Relaxed structures from a DFT study of an O vacancy in a stack of monoclinic ZrO2(010) between TiN(001) electrodes

They can include metastable forms and reference structures, such as a clean host or a free molecule. Learned potentials proposed many of the starting structures, and made any amorphous part.

A periodic cell (N60O111Ti60Zr56, net moment 0.9 μB), relaxed in r2SCAN:
287
Lattice="10.6607 0 0 3.6445 10.1684 0 0.1102 0.0105 29.9772" pbc="T T T"
Ti 9.597 1.458 0.022
Ti 5.566 2.354 0.036
N 12.34 5.223 0.045
Ti 10.256 5.692 0.03
N 8.21 6.077 0.003
Ti 4.464 8.944 0.045
Ti 3.158 0.577 0.079
N 7.584 1.872 0.071
Ti 7.891 3.976 0.101
N 5.856 4.393 0.051
Ti 3.781 4.825 0.051
Ti 6.171 6.478 0.057
Ti 12.634 7.245 0.085
N 10.604 7.761 0.069
Ti 8.535 8.126 0.087
N 6.465 8.622 0.066
Ti 10.868 9.925 0.103
Ti 5.205 0.151 2.112
N 3.129 0.579 2.102
Ti 1.056 0.987 2.061
N 9.654 1.419 2.096
N 5.513 2.275 2.115
Ti 3.433 2.713 2.106
N 1.379 3.107 2.083
Ti 9.984 3.521 2.061
N 7.912 3.963 2.112
N 3.759 4.809 2.115
Ti 12.344 5.222 2.133
N 10.281 5.647 2.12
N 6.148 6.5 2.121
Ti 4.08 6.916 2.136
N 12.67 7.342 2.129
Ti 10.61 7.757 2.148
N 8.534 8.198 2.138
Ti 6.457 8.622 2.139
N 4.391 9.038 2.099
Ti 12.977 9.477 2.065
N 10.916 9.89 2.15
Ti 7.593 1.848 2.157
Ti 5.829 4.381 2.153
Ti 8.217 6.087 2.157
N 5.197 0.15 4.219
Ti 3.119 0.578 4.195
N 1.059 0.995 4.195
Ti 9.66 1.414 4.219
N 7.585 1.84 4.241
Ti 5.511 2.268 4.224
N 3.443 2.689 4.204
Ti 1.363 3.111 4.228
N 9.97 3.531 4.224
Ti 7.915 3.951 4.239
N 5.832 4.379 4.241
Ti 3.758 4.8 4.218
N 12.351 5.227 4.243
Ti 10.287 5.64 4.248
N 8.216 6.074 4.237
Ti 6.149 6.495 4.232
N 4.078 6.923 4.217
Ti 12.662 7.356 4.229
Ti 8.537 8.196 4.234
N 6.461 8.621 4.228
Ti 4.376 9.059 4.215
N 12.984 9.468 4.231
Ti 10.933 9.883 4.245
N 10.598 7.769 4.256
Ti 5.189 0.16 6.31
N 3.123 0.569 6.323
Ti 1.057 1.007 6.319
N 9.651 1.416 6.349
Ti 7.574 1.817 6.328
Ti 3.444 2.667 6.297
N 1.374 3.112 6.329
N 7.898 3.944 6.334
Ti 5.827 4.381 6.349
N 3.763 4.804 6.31
Ti 8.219 6.064 6.319
N 6.147 6.503 6.324
Ti 4.073 6.935 6.293
N 12.669 7.353 6.337
N 8.524 8.194 6.339
Ti 6.462 8.62 6.321
N 4.394 9.052 6.323
N 10.911 9.887 6.343
N 5.511 2.258 6.356
Ti 9.962 3.529 6.387
Ti 12.361 5.234 6.377
N 10.282 5.647 6.35
Ti 10.593 7.771 6.382
Ti 12.991 9.468 6.391
N 5.186 0.141 8.408
Ti 3.139 0.597 8.436
N 1.053 1.022 8.42
Ti 9.658 1.452 8.419
N 3.439 2.68 8.393
Ti 1.417 3.068 8.384
Ti 7.876 3.917 8.387
Ti 3.795 4.798 8.357
Ti 10.214 5.618 8.393
N 8.22 6.053 8.394
Ti 6.149 6.527 8.39
N 4.085 6.934 8.369
Ti 12.758 7.367 8.391
Ti 8.455 8.218 8.387
Ti 4.465 9.034 8.38
Ti 10.841 9.936 8.385
N 7.558 1.8 8.48
Ti 5.464 2.207 8.451
N 5.836 4.376 8.479
N 12.371 5.251 8.501
N 10.577 7.759 8.514
N 6.462 8.616 8.514
N 9.943 3.538 8.601
N 13.016 9.477 8.556
O 3.014 0.458 10.419
O 3.835 4.777 10.425
O 6.207 6.514 10.425
O 1.301 3.258 10.485
O 7.789 3.667 10.519
O 4.469 9.043 10.456
O 11.031 9.756 10.468
O 9.507 1.465 10.636
O 5.558 2.37 10.589
O 12.596 7.439 10.623
O 8.422 8.186 10.572
Zr 5.823 4.528 10.703
Zr 1.974 5.329 10.685
O 10.436 5.607 10.698
Zr 10.346 7.766 10.668
Zr 13.22 9.482 10.774
Zr 9.742 3.621 10.994
Zr 6.421 8.488 11.011
Zr 7.237 1.536 11.238
Zr 1.833 1.551 11.521
O 0.669 0.347 12.73
O 10.867 2.996 12.689
O 5.466 4.833 12.739
O 12.346 10.015 12.704
O 6.109 0.539 12.78
O 8.484 4.967 12.85
O 2.409 5.319 12.788
O 5.39 7.612 12.772
O 10.601 7.644 12.772
O 6.93 9.76 12.774
O 2.89 2.398 12.982
Zr 4.477 1.211 13.748
Zr 9.867 1.352 13.721
Zr 4.143 6.164 13.714
Zr 9.477 6.332 13.904
Zr 1.515 3.868 14.114
Zr 6.899 4.159 14.065
Zr 10.885 9.324 14.061
Zr 5.559 9.135 14.168
O 5.012 2.916 14.745
O 3.824 7.96 14.743
O 9.114 8.129 14.756
O 10.843 5.365 15.039
O 10.383 2.831 15.104
O 8.697 0.362 15.231
O 5.452 5.417 15.242
O 3.391 0.327 15.274
O 2.841 5.29 15.271
O 8.112 5.458 15.34
O 0.71 0.272 15.351
O 6.03 0.337 15.366
O 2.297 2.854 15.619
O 7.567 2.92 15.577
O 11.841 8.027 15.553
O 6.523 8.034 15.662
Zr 4.047 3.902 16.288
Zr 13.605 9.083 16.26
Zr 9.278 3.907 16.367
Zr 8.293 9.118 16.352
Zr 11.986 6.3 16.71
Zr 2.038 1.159 16.806
Zr 7.372 1.203 16.793
Zr 6.619 6.302 16.786
O 2.995 7.355 17.403
O 3.838 2.224 17.479
O 8.331 7.383 17.458
O 9.091 2.264 17.552
O 10.528 4.927 17.714
O 5.185 4.889 17.799
O 4.253 9.934 17.845
O 2.52 4.883 17.901
O 7.849 4.895 17.932
O 6.919 9.971 17.936
O 9.595 9.971 17.869
O 12.256 9.97 17.9
O 1.113 2.271 18.212
O 6.454 2.3 18.231
O 11.012 7.348 18.238
O 5.653 7.33 18.292
Zr 3.909 6.251 18.909
Zr 9.274 6.273 18.918
Zr 10.067 1.147 18.965
Zr 4.75 1.191 18.984
Zr 6.541 4.02 19.384
Zr 11.886 3.995 19.351
Zr 5.665 9.067 19.391
Zr 10.993 9.088 19.393
O 4.794 2.941 20.059
O 10.129 2.908 20.05
O 3.902 7.991 20.067
O 9.255 7.996 20.094
O 2.629 5.407 20.435
O 7.973 5.4 20.443
O 10.637 5.379 20.419
O 0.82 0.292 20.48
O 3.485 0.283 20.498
O 6.146 0.302 20.519
O 8.8 0.281 20.505
O 5.295 5.4 20.495
O 2.147 2.905 20.798
O 7.421 2.911 20.861
O 6.607 8.021 20.894
O 11.874 8.008 20.897
Zr 9.183 3.946 21.494
Zr 3.855 4.003 21.516
Zr 13.656 9.019 21.532
Zr 8.345 9.047 21.574
Zr 2.101 1.161 21.986
Zr 11.874 6.241 21.977
Zr 6.578 6.279 22.002
Zr 7.374 1.239 22.089
O 3.806 2.309 22.649
O 9.107 2.272 22.695
O 2.853 7.364 22.72
O 8.272 7.371 22.821
O 10.486 4.805 22.923
O 4.222 9.938 22.978
O 9.517 10.077 23.014
O 2.472 4.831 23.087
O 5.144 4.854 23.056
O 7.779 4.856 23.091
O 1.033 2.278 23.306
O 5.471 7.367 23.317
O 6.871 10.121 23.37
O 10.875 7.286 23.464
O 12.134 10.101 23.471
O 6.437 2.352 23.556
Zr 10.155 1.19 24.146
Zr 9.27 5.971 24.118
Zr 3.837 6.222 24.151
Zr 4.715 1.429 24.259
Zr 10.601 9.027 24.537
Zr 12.056 3.813 24.621
Zr 5.523 8.971 24.586
Zr 6.384 4.218 24.697
O 2.767 2.627 25.472
O 10.239 2.65 25.513
O 10.647 5.015 25.543
O 4.019 7.799 25.495
O 5.633 0.081 25.612
O 0.852 0.302 25.589
O 5.184 5.547 25.615
O 2.393 5.664 25.602
O 9.635 7.404 25.649
O 5.197 2.884 25.651
O 7.952 5.231 25.673
O 6.905 8.282 25.802
O 11.962 8.677 25.964
Zr 11.503 6.648 26.537
Zr 7.826 6.982 26.914
Zr 3.78 2.983 27.313
Zr 4.305 6.75 27.298
Zr 10.16 3.632 27.4
Zr 1.294 0.831 27.605
Zr 5.41 0.168 27.725
O 3.331 0.832 27.717
O 9.89 1.328 27.84
O 1.48 2.995 27.828
Zr 12.88 9.446 27.775
O 10.355 5.649 27.922
O 12.92 7.29 27.931
O 4.376 9.005 27.921
O 5.537 2.208 28.026
O 3.855 4.861 27.952
O 6.191 6.577 27.983
O 8.698 8.332 28.046
O 11.007 10.05 28.025
N 10.068 3.553 29.82
N 1.193 0.965 29.862
N 3.552 2.733 29.915
N 4.196 6.919 29.929
N 13.067 9.463 29.918
N 5.301 0.17 29.966
Ti 1.482 3.208 29.974

A periodic cell (N60O111Ti60Zr56, net moment 1.5 μB), relaxed in r2SCAN:
287
Lattice="10.6607 0 0 3.6445 10.1684 0 0.1102 0.0105 29.9772" pbc="T T T"
Ti 9.604 1.449 0.018
Ti 5.575 2.345 0.031
N 5.865 4.383 0.048
Ti 3.789 4.817 0.044
N 12.351 5.214 0.043
Ti 10.265 5.683 0.027
N 8.22 6.066 0
Ti 4.472 8.934 0.041
Ti 3.167 0.565 0.075
N 7.593 1.863 0.064
Ti 7.901 3.968 0.096
Ti 6.181 6.467 0.051
Ti 12.644 7.237 0.08
N 10.613 7.751 0.067
Ti 8.543 8.116 0.082
N 6.474 8.611 0.062
Ti 10.876 9.911 0.098
Ti 5.214 0.137 2.107
N 3.139 0.567 2.096
Ti 1.066 0.974 2.058
N 9.664 1.407 2.09
N 5.523 2.263 2.106
Ti 3.443 2.702 2.1
N 1.389 3.095 2.078
Ti 9.994 3.512 2.057
N 7.922 3.952 2.107
N 3.768 4.798 2.111
Ti 12.354 5.211 2.131
N 10.291 5.636 2.118
N 6.157 6.488 2.116
Ti 4.089 6.905 2.13
N 12.68 7.33 2.126
Ti 10.619 7.744 2.145
N 8.543 8.185 2.134
Ti 6.466 8.609 2.135
N 4.4 9.026 2.094
Ti 12.986 9.464 2.063
N 10.925 9.877 2.144
Ti 7.602 1.836 2.151
Ti 5.839 4.371 2.152
Ti 8.227 6.076 2.152
N 5.207 0.136 4.214
Ti 3.13 0.563 4.189
N 1.069 0.981 4.187
Ti 9.67 1.4 4.211
N 7.595 1.826 4.233
Ti 5.523 2.255 4.212
N 3.455 2.675 4.197
Ti 1.374 3.097 4.221
N 9.981 3.518 4.218
Ti 7.926 3.937 4.236
N 5.843 4.365 4.235
Ti 3.768 4.787 4.218
N 12.361 5.212 4.239
Ti 10.297 5.626 4.245
N 8.226 6.06 4.234
Ti 6.158 6.481 4.228
N 4.088 6.909 4.214
Ti 12.672 7.341 4.228
Ti 8.546 8.181 4.231
N 6.47 8.606 4.223
Ti 4.386 9.043 4.209
N 12.993 9.454 4.224
Ti 10.942 9.869 4.239
N 10.608 7.755 4.252
Ti 5.199 0.145 6.302
N 3.134 0.552 6.315
Ti 1.069 0.988 6.306
N 9.661 1.4 6.337
Ti 7.581 1.803 6.317
Ti 3.461 2.65 6.289
N 1.387 3.094 6.323
N 7.909 3.929 6.33
Ti 5.84 4.364 6.333
N 3.775 4.786 6.309
N 10.293 5.632 6.348
Ti 8.228 6.05 6.316
N 6.158 6.485 6.326
Ti 4.085 6.917 6.292
N 12.679 7.336 6.335
N 8.534 8.178 6.337
Ti 6.472 8.602 6.315
N 4.403 9.035 6.319
N 10.92 9.871 6.341
N 5.523 2.244 6.351
Ti 9.975 3.513 6.381
Ti 12.373 5.218 6.37
Ti 10.601 7.755 6.378
Ti 12.999 9.451 6.381
N 5.196 0.127 8.398
Ti 3.147 0.579 8.43
N 1.064 1.002 8.396
Ti 9.672 1.426 8.404
N 7.574 1.785 8.449
N 3.454 2.658 8.381
Ti 1.435 3.043 8.38
Ti 7.882 3.903 8.383
Ti 3.816 4.772 8.356
Ti 10.225 5.605 8.39
N 8.232 6.036 8.392
Ti 6.16 6.5 8.403
N 4.094 6.916 8.365
Ti 12.767 7.347 8.386
Ti 8.462 8.198 8.386
Ti 4.472 9.017 8.378
Ti 10.848 9.927 8.39
Ti 5.479 2.192 8.479
N 5.85 4.36 8.486
N 12.388 5.231 8.499
N 10.584 7.743 8.512
N 6.469 8.594 8.509
N 13.024 9.457 8.544
N 9.96 3.518 8.583
O 3.01 0.44 10.394
O 3.854 4.752 10.412
O 6.206 6.487 10.423
O 5.581 2.35 10.522
O 1.345 3.215 10.472
O 7.816 3.654 10.509
O 4.466 9.027 10.452
O 11.025 9.748 10.459
O 9.53 1.434 10.587
O 12.6 7.422 10.612
O 8.423 8.172 10.572
Zr 1.993 5.305 10.69
O 10.454 5.584 10.683
Zr 10.352 7.755 10.675
Zr 5.848 4.481 10.778
Zr 13.212 9.476 10.767
Zr 9.787 3.567 10.934
Zr 6.415 8.468 11.008
Zr 7.286 1.561 11.31
Zr 1.883 1.523 11.571
O 0.64 0.374 12.743
O 10.889 3.033 12.672
O 12.317 10.051 12.675
O 6.1 0.527 12.786
O 5.383 4.885 12.752
O 8.357 5.073 12.849
O 2.392 5.343 12.784
O 5.41 7.643 12.78
O 10.596 7.646 12.772
O 6.882 9.855 12.753
O 2.913 2.44 13.002
Zr 9.819 1.417 13.681
Zr 4.108 6.205 13.723
Zr 4.498 1.245 13.768
Zr 9.426 6.353 13.901
Zr 1.499 3.89 14.122
Zr 6.842 4.178 14.064
Zr 10.879 9.333 14.056
Zr 5.555 9.172 14.172
O 3.8 8.01 14.723
O 9.089 8.162 14.737
O 5.005 2.947 14.779
O 10.815 5.384 15.031
O 10.375 2.851 15.09
O 8.7 0.38 15.213
O 3.399 0.351 15.278
O 2.815 5.32 15.272
O 5.423 5.456 15.252
O 0.735 0.28 15.387
O 6.032 0.356 15.368
O 8.099 5.473 15.363
O 2.283 2.881 15.632
O 7.57 2.929 15.559
O 11.825 8.049 15.556
O 6.513 8.059 15.668
Zr 4.025 3.935 16.305
Zr 13.604 9.117 16.26
Zr 9.269 3.932 16.353
Zr 8.289 9.139 16.354
Zr 11.974 6.326 16.701
Zr 2.037 1.178 16.812
Zr 7.374 1.227 16.785
Zr 6.613 6.324 16.785
O 2.994 7.376 17.393
O 3.835 2.251 17.488
O 9.091 2.286 17.547
O 8.331 7.402 17.456
O 10.523 4.947 17.709
O 5.18 4.911 17.806
O 2.516 4.905 17.9
O 7.844 4.914 17.938
O 4.248 9.952 17.864
O 6.919 9.99 17.939
O 9.593 9.99 17.87
O 12.253 9.992 17.895
O 1.109 2.29 18.217
O 6.454 2.318 18.23
O 11.01 7.367 18.241
O 5.651 7.351 18.299
Zr 3.903 6.277 18.907
Zr 9.27 6.29 18.916
Zr 4.75 1.209 18.982
Zr 10.062 1.169 18.963
Zr 11.882 4.015 19.347
Zr 6.539 4.038 19.382
Zr 5.66 9.089 19.393
Zr 10.99 9.107 19.389
O 10.126 2.928 20.051
O 4.794 2.957 20.063
O 3.897 8.01 20.07
O 9.251 8.014 20.092
O 2.626 5.426 20.434
O 7.971 5.419 20.446
O 10.634 5.398 20.416
O 0.815 0.312 20.489
O 3.483 0.302 20.5
O 6.143 0.319 20.519
O 8.795 0.299 20.503
O 5.292 5.418 20.498
O 2.145 2.925 20.799
O 7.419 2.928 20.861
O 6.603 8.04 20.899
O 11.868 8.028 20.9
Zr 3.854 4.019 21.512
Zr 9.181 3.963 21.492
Zr 13.65 9.038 21.532
Zr 8.343 9.062 21.572
Zr 2.1 1.179 21.984
Zr 6.578 6.294 21.999
Zr 11.874 6.256 21.972
Zr 7.372 1.254 22.083
O 3.805 2.326 22.651
O 9.105 2.286 22.694
O 2.853 7.379 22.718
O 8.273 7.385 22.821
O 10.487 4.818 22.919
O 4.22 9.952 22.982
O 9.516 10.09 23.013
O 2.471 4.846 23.087
O 5.144 4.868 23.056
O 7.778 4.869 23.089
O 1.031 2.292 23.307
O 5.471 7.38 23.319
O 6.87 10.137 23.372
O 10.877 7.296 23.465
O 12.134 10.113 23.468
O 6.436 2.365 23.555
Zr 10.151 1.205 24.144
Zr 9.271 5.982 24.113
Zr 3.836 6.236 24.146
Zr 4.715 1.439 24.256
Zr 10.604 9.037 24.532
Zr 12.061 3.824 24.619
Zr 5.516 8.986 24.581
Zr 6.384 4.229 24.691
O 2.77 2.632 25.47
O 10.236 2.658 25.516
O 10.649 5.022 25.538
O 4.019 7.808 25.496
O 5.638 0.09 25.61
O 0.844 0.311 25.592
O 5.186 5.56 25.613
O 2.398 5.672 25.604
O 9.636 7.412 25.648
O 5.199 2.893 25.651
O 7.95 5.245 25.666
O 6.902 8.31 25.804
O 11.966 8.68 25.959
Zr 11.503 6.652 26.533
Zr 7.817 6.996 26.897
Zr 3.787 2.978 27.31
Zr 4.307 6.746 27.291
Zr 10.169 3.631 27.401
Zr 1.302 0.826 27.604
Zr 5.417 0.161 27.72
O 3.338 0.825 27.714
O 9.897 1.321 27.84
O 1.488 2.988 27.829
Zr 12.889 9.443 27.765
O 3.862 4.855 27.949
O 10.374 5.642 27.924
O 12.924 7.288 27.928
O 4.383 8.999 27.92
O 5.546 2.199 28.022
O 6.195 6.574 27.979
O 8.706 8.324 28.043
O 11.015 10.039 28.024
N 10.077 3.544 29.818
N 1.203 0.956 29.859
N 3.561 2.724 29.91
N 4.204 6.91 29.926
N 13.075 9.454 29.913
N 5.31 0.16 29.962
Ti 1.492 3.199 29.971

A periodic cell (N60O111Ti60Zr56, net moment 0.6 μB), relaxed in r2SCAN:
287
Lattice="10.6607 0 0 3.6445 10.1684 0 0.1102 0.0105 29.9772" pbc="T T T"
Ti 9.607 1.44 0.02
Ti 5.578 2.336 0.031
Ti 1.385 3.178 -0.003
Ti 3.792 4.808 0.045
N 12.355 5.205 0.048
Ti 10.268 5.673 0.03
N 8.223 6.055 0.004
Ti 4.474 8.926 0.043
Ti 3.17 0.554 0.077
N 7.596 1.852 0.066
Ti 7.905 3.958 0.098
N 5.868 4.373 0.05
Ti 6.184 6.457 0.051
Ti 12.648 7.229 0.081
N 10.615 7.741 0.07
Ti 8.546 8.105 0.083
N 6.476 8.601 0.065
Ti 10.878 9.898 0.101
Ti 5.216 0.123 2.11
N 3.142 0.555 2.098
Ti 1.07 0.962 2.06
N 9.667 1.396 2.091
N 5.526 2.251 2.105
Ti 3.447 2.692 2.101
N 1.393 3.084 2.081
Ti 9.998 3.501 2.061
N 7.926 3.94 2.109
N 3.772 4.787 2.112
Ti 12.358 5.199 2.135
N 10.295 5.625 2.121
N 6.161 6.477 2.118
Ti 4.092 6.894 2.131
N 12.683 7.319 2.128
Ti 10.623 7.733 2.149
N 8.546 8.174 2.136
Ti 6.469 8.597 2.139
N 4.403 9.015 2.096
Ti 12.989 9.451 2.068
N 10.928 9.866 2.145
Ti 7.606 1.823 2.153
Ti 5.842 4.36 2.156
Ti 8.23 6.065 2.155
N 5.21 0.123 4.215
Ti 3.134 0.549 4.19
N 1.073 0.967 4.189
Ti 9.673 1.388 4.212
N 7.598 1.814 4.233
Ti 5.527 2.24 4.209
N 3.459 2.661 4.198
Ti 1.379 3.084 4.222
N 9.985 3.505 4.221
Ti 7.93 3.924 4.237
N 5.847 4.351 4.236
Ti 3.773 4.775 4.223
N 12.365 5.199 4.241
Ti 10.3 5.613 4.25
N 8.23 6.047 4.237
Ti 6.161 6.468 4.229
N 4.092 6.895 4.217
Ti 12.676 7.327 4.234
Ti 8.548 8.167 4.235
N 6.473 8.592 4.226
Ti 4.39 9.028 4.212
N 12.996 9.44 4.226
Ti 10.944 9.856 4.239
N 10.611 7.742 4.255
Ti 5.202 0.13 6.302
N 3.138 0.536 6.316
Ti 1.074 0.972 6.306
N 9.664 1.385 6.337
Ti 7.582 1.79 6.315
N 5.528 2.229 6.348
Ti 3.468 2.634 6.288
N 1.393 3.079 6.326
N 7.913 3.915 6.335
Ti 5.845 4.348 6.325
N 3.78 4.771 6.316
Ti 8.229 6.036 6.321
N 6.161 6.467 6.335
Ti 4.091 6.899 6.298
N 12.683 7.322 6.339
N 8.536 8.164 6.342
Ti 6.475 8.586 6.316
N 4.406 9.019 6.323
N 10.924 9.857 6.345
Ti 9.981 3.5 6.38
Ti 12.377 5.203 6.369
N 10.297 5.618 6.352
Ti 10.603 7.74 6.379
Ti 13.002 9.436 6.378
N 5.199 0.113 8.395
Ti 3.149 0.564 8.437
N 1.067 0.986 8.389
Ti 9.677 1.409 8.404
N 7.58 1.771 8.43
N 3.461 2.64 8.379
Ti 1.443 3.026 8.383
Ti 7.882 3.891 8.394
Ti 3.826 4.749 8.365
Ti 10.232 5.592 8.396
N 8.235 6.019 8.397
Ti 6.163 6.474 8.43
N 4.096 6.898 8.368
Ti 12.768 7.332 8.389
Ti 8.463 8.18 8.392
Ti 4.473 9.001 8.384
Ti 10.851 9.914 8.401
Ti 5.487 2.182 8.5
N 5.855 4.342 8.49
N 12.397 5.217 8.502
N 10.584 7.727 8.515
N 6.47 8.574 8.508
N 13.025 9.442 8.54
N 9.967 3.502 8.578
O 3 0.423 10.384
O 3.859 4.721 10.412
O 6.202 6.467 10.427
O 4.456 9.004 10.45
O 5.59 2.319 10.481
O 1.366 3.193 10.467
O 7.83 3.639 10.506
O 11.026 9.729 10.455
O 9.532 1.419 10.572
O 12.602 7.408 10.607
O 8.42 8.158 10.569
Zr 2.005 5.29 10.71
O 10.466 5.568 10.671
Zr 10.352 7.748 10.691
Zr 5.86 4.433 10.85
Zr 13.201 9.479 10.774
Zr 9.81 3.537 10.912
Zr 6.406 8.45 11.018
Zr 7.295 1.587 11.374
Zr 1.916 1.515 11.607
O 0.638 0.377 12.743
O 10.906 3.033 12.666
O 6.871 9.908 12.749
O 12.31 10.077 12.672
O 6.087 0.459 12.771
O 5.337 4.94 12.768
O 8.293 5.122 12.844
O 2.38 5.361 12.788
O 10.593 7.637 12.776
O 5.43 7.672 12.793
O 2.933 2.466 13.019
Zr 9.824 1.429 13.689
Zr 4.091 6.237 13.747
Zr 4.544 1.276 13.768
Zr 9.387 6.359 13.907
Zr 1.488 3.907 14.13
Zr 6.797 4.164 14.052
Zr 10.873 9.333 14.055
Zr 5.564 9.207 14.177
O 3.792 8.053 14.715
O 9.078 8.18 14.735
O 4.996 2.973 14.818
O 10.795 5.396 15.03
O 10.365 2.871 15.085
O 8.699 0.389 15.215
O 3.406 0.38 15.281
O 2.791 5.345 15.278
O 5.393 5.491 15.271
O 0.736 0.308 15.392
O 6.034 0.376 15.362
O 8.089 5.488 15.377
O 2.269 2.908 15.648
O 7.566 2.941 15.566
O 11.82 8.061 15.564
O 6.507 8.084 15.677
Zr 4.009 3.964 16.321
Zr 9.257 3.954 16.349
Zr 13.603 9.136 16.265
Zr 8.285 9.159 16.353
Zr 11.964 6.341 16.7
Zr 2.041 1.196 16.815
Zr 7.375 1.247 16.785
Zr 6.61 6.338 16.784
O 2.992 7.389 17.392
O 3.831 2.273 17.5
O 9.093 2.301 17.547
O 8.328 7.421 17.459
O 10.518 4.962 17.712
O 5.177 4.925 17.82
O 2.511 4.923 17.907
O 7.84 4.929 17.945
O 4.248 9.967 17.867
O 6.92 10.007 17.946
O 9.592 10.006 17.868
O 12.252 10.007 17.9
O 1.108 2.303 18.226
O 6.455 2.331 18.238
O 11.007 7.382 18.248
O 5.649 7.367 18.305
Zr 3.899 6.296 18.91
Zr 9.265 6.305 18.915
Zr 4.75 1.224 18.983
Zr 10.059 1.185 18.962
Zr 11.877 4.03 19.348
Zr 6.535 4.054 19.385
Zr 5.659 9.105 19.394
Zr 10.987 9.122 19.389
O 10.122 2.942 20.055
O 4.793 2.969 20.07
O 3.892 8.027 20.072
O 9.247 8.029 20.094
O 2.624 5.44 20.44
O 10.63 5.413 20.419
O 0.812 0.326 20.494
O 3.481 0.316 20.505
O 6.141 0.332 20.523
O 8.792 0.314 20.508
O 5.288 5.433 20.505
O 7.967 5.433 20.451
O 2.141 2.94 20.805
O 7.416 2.942 20.867
O 11.863 8.043 20.906
O 6.599 8.054 20.906
Zr 3.852 4.032 21.514
Zr 9.178 3.976 21.492
Zr 13.647 9.052 21.533
Zr 8.341 9.073 21.572
Zr 2.098 1.193 21.984
Zr 6.577 6.305 21.999
Zr 11.872 6.268 21.97
Zr 7.369 1.267 22.083
O 3.802 2.34 22.659
O 9.102 2.298 22.698
O 2.853 7.391 22.721
O 8.274 7.396 22.825
O 10.486 4.828 22.92
O 4.216 9.964 22.987
O 9.514 10.1 23.017
O 2.469 4.858 23.093
O 5.142 4.878 23.061
O 7.775 4.879 23.091
O 1.027 2.302 23.313
O 5.47 7.39 23.325
O 6.865 10.151 23.377
O 10.878 7.304 23.471
O 12.13 10.124 23.473
O 6.433 2.375 23.559
Zr 10.144 1.217 24.144
Zr 9.271 5.991 24.113
Zr 3.834 6.247 24.147
Zr 4.711 1.447 24.257
Zr 10.605 9.045 24.53
Zr 12.063 3.832 24.619
Zr 5.507 9 24.577
Zr 6.382 4.237 24.69
O 2.765 2.631 25.477
O 10.229 2.664 25.523
O 10.65 5.027 25.539
O 4.016 7.815 25.501
O 5.641 0.098 25.615
O 0.831 0.315 25.599
O 5.188 5.571 25.616
O 2.402 5.677 25.612
O 5.195 2.904 25.654
O 7.949 5.255 25.667
O 9.633 7.418 25.651
O 6.896 8.34 25.809
O 11.967 8.683 25.961
Zr 11.501 6.654 26.534
Zr 7.802 7.009 26.883
Zr 3.788 2.972 27.312
Zr 4.305 6.741 27.289
Zr 10.173 3.629 27.403
Zr 1.304 0.82 27.602
Zr 5.418 0.151 27.717
O 3.34 0.817 27.72
O 9.898 1.314 27.846
O 1.489 2.98 27.834
Zr 12.892 9.438 27.76
O 10.392 5.633 27.931
O 12.924 7.286 27.931
O 4.384 8.995 27.924
O 5.549 2.187 28.024
O 3.865 4.848 27.951
O 6.194 6.573 27.98
O 8.705 8.314 28.047
O 11.016 10.026 28.03
N 10.08 3.534 29.823
N 1.206 0.947 29.863
N 3.565 2.715 29.913
N 4.207 6.901 29.929
N 13.077 9.445 29.915
N 5.313 0.149 29.964
